Relaxed surfaces of ZnAgGaSe3 (C222)

Miller indices refer to the conventional cell with roughly a = 16.7 Å, b = 5.8 Å, c = 5.8 Å. A slab's termination, or an adsorbate's site, needn't be the most stable one. Unless it was free, the lattice is the bulk crystal's, which may come from another functional.

A (011) slab (10 Ag, 10 Ga, 30 Se and 10 Zn atoms), relaxed in r2SCAN+rVV10:
60
Lattice="8.2586 0 0 0 16.7416 0 0 0 22.9129" pbc="T T F"
Se 2.043 4.423 6.638
Se 2.285 15.719 6.798
Se 6.592 9.597 7.261
Se 2.172 9.727 7.316
Se 6.572 4.023 7.409
Se 6.437 15.289 7.369
Ag 4.223 5.092 7.739
Zn 4.311 16.404 7.826
Zn 0.289 16.474 7.843
Ga 0.314 5.248 7.908
Ag 4.426 10.783 7.861
Ga 0.198 10.784 7.99
Ag 2.276 3.206 8.927
Ag 2.444 14.44 9.019
Se 0.306 12.77 9.285
Se 4.35 1.468 9.41
Ga 6.406 2.753 9.439
Se 0.293 7.073 9.426
Zn 2.396 8.445 9.37
Zn 6.419 8.414 9.391
Ga 6.483 14.035 9.431
Se 0.253 1.513 9.474
Se 4.397 7.021 9.463
Se 4.463 12.729 9.528
Se 6.366 4.13 11.449
Se 6.558 15.461 11.421
Zn 0.345 0.098 11.456
Zn 4.474 0.095 11.456
Se 2.583 4.13 11.464
Ag 0.345 5.414 11.456
Ga 4.474 5.647 11.456
Se 2.501 9.806 11.458
Se 6.448 9.806 11.455
Ga 4.474 11.245 11.456
Ag 0.345 11.291 11.456
Se 2.39 15.461 11.492
Se 0.437 1.513 13.439
Se 4.551 7.021 13.45
Se 4.486 12.729 13.385
Se 4.598 1.468 13.503
Ga 2.543 2.753 13.474
Se 0.397 7.073 13.487
Zn 2.529 8.414 13.522
Zn 6.553 8.445 13.543
Ga 2.465 14.035 13.482
Se 0.384 12.77 13.628
Ag 6.505 14.44 13.894
Ag 6.673 3.206 13.986
Ga 0.492 10.784 14.923
Ga 0.376 5.248 15.005
Ag 4.522 10.783 15.052
Zn 4.637 16.404 15.087
Zn 0.401 16.474 15.07
Ag 4.726 5.092 15.174
Se 2.376 4.023 15.503
Se 2.512 15.289 15.543
Se 6.776 9.727 15.597
Se 2.357 9.597 15.652
Se 6.664 15.719 16.115
Se 6.905 4.423 16.275

A (201) slab (6 Ag, 6 Ga, 18 Se and 6 Zn atoms), relaxed in r2SCAN+rVV10 with the first 14 atoms held:
36
Lattice="5.7164 0 0 -2.8582 10.276 0 0 0 28.3779" pbc="T T F"
Ag 2.858 9.229 11.467
Se 4.287 1.022 12.055
Ga 0 2.96 12.272
Se 4.345 4.929 12.655
Zn 0 6.914 13.115
Se -1.372 8.9 13.575
Ga 2.858 0.592 13.958
Se 1.429 2.531 14.175
Ag 2.858 4.6 14.763
Se 1.372 6.7 15.142
Zn 2.858 8.643 15.543
Se 4.23 0.311 15.943
Ag 0 2.41 16.323
Se 4.287 4.479 16.911
Se 1.415 7.884 7.255
Se 4.63 1.614 7.48
Ga 2.482 9.743 8.169
Se 4.179 5.514 8.582
Zn -0.328 3.453 8.797
Ga -0.026 7.348 9.071
Se -1.257 9.465 9.437
Ag 3.214 1.293 9.628
Se 1.463 3.217 10.351
Zn 2.883 5.271 10.662
Se 1.347 7.14 11.097
Ga 0.034 6.388 17.135
Se -1.267 8.403 17.427
Zn 2.973 0.081 18.091
Se 1.456 2.088 18.449
Ga 2.813 4.085 18.834
Se 1.589 6.189 19.003
Ag 2.763 8.618 19.237
Zn -0.515 1.915 19.879
Se 1.161 10.181 20.245
Ag -0.154 5.221 20.405
Se 3.825 3.621 20.962
